Relaxed surfaces of Ag2CdSiO4 (I-4)

Miller indices refer to the conventional cell with roughly a = 5.9 Å, c = 6.4 Å. A slab's termination, or an adsorbate's site, needn't be the most stable one. Unless it was free, the lattice is the bulk crystal's, which may come from another functional.

A (100) slab (6 Ag, 3 Cd, 12 O and 3 Si atoms), relaxed in r2SCAN with the first 8 atoms held:
24
Lattice="5.8367 0 0 0 6.243 0 0 0 22.248" pbc="T T F"
O 2.036 5.632 8.871
O 3.924 3.732 8.994
Ag 0 0 9.877
Ag 2.918 1.561 9.877
Cd 0 3.121 9.877
Si 2.918 4.682 9.877
O 1.913 3.732 10.76
O 3.801 5.632 10.883
O 0.692 0.554 6.039
O 4.939 2.858 6.069
Ag 5.783 4.788 6.169
Si 5.662 1.672 6.925
Ag 2.857 3.32 6.975
Cd 2.568 0.464 7.066
O 4.529 0.822 7.76
O 0.95 2.309 7.967
O 4.889 2.312 11.791
O 1.312 0.828 12
Cd 3.275 0.47 12.687
Si 0.179 1.678 12.833
Ag 2.985 3.341 12.779
Ag 0.056 4.794 13.583
O 5.149 0.56 13.719
O 0.902 2.865 13.689

A (100) slab with H2O added as an adsorbate (6 Ag, 3 Cd, 2 H, 13 O and 3 Si atoms), relaxed in r2SCAN with the first 8 atoms held:
27
Lattice="5.8367 0 0 0 6.243 0 0 0 22.248" pbc="T T F"
O 0.692 0.554 6.034
O 4.939 2.858 6.064
Ag 5.783 4.788 6.164
Si 5.662 1.672 6.92
Ag 2.857 3.32 6.97
Cd 2.568 0.464 7.061
O 4.529 0.822 7.755
O 0.95 2.309 7.963
O 4.135 3.953 8.871
O 2.047 5.681 8.935
Ag 3.241 1.686 9.744
Cd 0.171 3.296 9.825
Si 3.081 4.761 9.816
Ag 0.163 0.005 10.024
O 2.162 3.679 10.645
O 3.962 5.676 10.861
O 4.994 2.365 11.614
O 1.315 0.912 12.099
Cd 3.294 0.691 12.563
Ag 3.316 3.787 12.648
Si 0.156 1.813 12.818
Ag 5.807 4.981 13.599
O 5.064 0.753 13.705
O 0.716 3.024 13.726
H 2.042 3.159 14.649
O 2.965 3.497 14.864
H 3.498 2.758 15.177

A (100) slab with NH3 added as an adsorbate (6 Ag, 3 Cd, 3 H, 1 N, 12 O and 3 Si atoms), relaxed in r2SCAN with the first 8 atoms held:
28
Lattice="5.8367 0 0 0 6.243 0 0 0 22.248" pbc="T T F"
O 0.692 0.554 6.034
O 4.939 2.858 6.064
Ag 5.783 4.788 6.164
Si 5.662 1.672 6.92
Ag 2.857 3.32 6.97
Cd 2.568 0.464 7.061
O 4.529 0.822 7.755
O 0.95 2.309 7.963
O 1.981 5.412 8.733
O 4.051 3.725 9.024
Ag 3.146 1.671 9.768
Si 3.018 4.719 9.8
Ag 0.141 6.113 9.791
Cd 0.159 3.136 9.907
O 3.909 5.828 10.604
O 2.063 3.855 10.825
O 4.981 2.247 11.683
O 1.345 0.813 12.008
Cd 3.33 0.555 12.496
Si 0.176 1.628 12.811
Ag 2.912 3.705 12.804
Ag 0.023 4.729 13.491
O 5.109 0.499 13.655
O 0.73 2.76 13.822
N 3.422 3.298 14.897
H 4.169 2.61 14.963
H 2.529 2.897 15.179
H 3.657 4.079 15.498

A (100) slab with NH3 added as an adsorbate (6 Ag, 3 Cd, 3 H, 1 N, 12 O and 3 Si atoms), relaxed in r2SCAN with the first 8 atoms held:
28
Lattice="5.8367 0 0 0 6.243 0 0 0 22.248" pbc="T T F"
O 0.692 0.554 6.034
O 4.939 2.858 6.064
Ag 5.783 4.788 6.164
Si 5.662 1.672 6.92
Ag 2.857 3.32 6.97
Cd 2.568 0.464 7.061
O 4.529 0.822 7.755
O 0.95 2.309 7.963
O 1.974 5.46 8.764
O 4.062 3.784 8.985
Ag 3.156 1.696 9.744
Si 3.027 4.745 9.799
Cd 0.163 3.222 9.868
Ag 0.163 6.2 9.871
O 3.905 5.836 10.639
O 2.084 3.833 10.798
O 4.939 2.299 11.618
O 1.263 0.829 12.038
Cd 3.26 0.609 12.476
Si 0.103 1.711 12.787
Ag 2.908 3.739 12.793
Ag 5.772 4.843 13.442
O 5.015 0.624 13.665
O 0.672 2.877 13.751
N 3.375 3.334 14.893
H 4.122 2.644 14.958
H 2.481 2.928 15.159
H 3.598 4.106 15.508

A (100) slab with NH3 added as an adsorbate (6 Ag, 3 Cd, 3 H, 1 N, 12 O and 3 Si atoms), relaxed in r2SCAN with the first 8 atoms held:
28
Lattice="5.8367 0 0 0 6.243 0 0 0 22.248" pbc="T T F"
O 0.692 0.554 6.034
O 4.939 2.858 6.064
Ag 5.783 4.788 6.164
Si 5.662 1.672 6.92
Ag 2.857 3.32 6.97
Cd 2.568 0.464 7.061
O 4.529 0.822 7.755
O 0.95 2.309 7.963
O 2.019 5.304 8.633
O 3.899 3.491 9.155
Ag 0.11 6.129 9.654
Si 2.93 4.627 9.818
Ag 2.961 1.539 9.876
Cd 0.103 3.153 9.868
O 3.92 5.679 10.6
O 1.862 3.995 10.887
O 1.454 0.809 11.605
O 5.077 2.328 11.802
Si 0.354 1.449 12.635
Ag 3.108 2.87 12.563
Cd 3.304 6.144 12.602
Ag 0.357 4.471 13.294
O 5.416 0.229 13.425
O 1.154 2.473 13.664
H 2.073 1.043 14.729
N 2.639 0.185 14.766
H 2.101 5.699 15.216
H 3.497 0.352 15.279
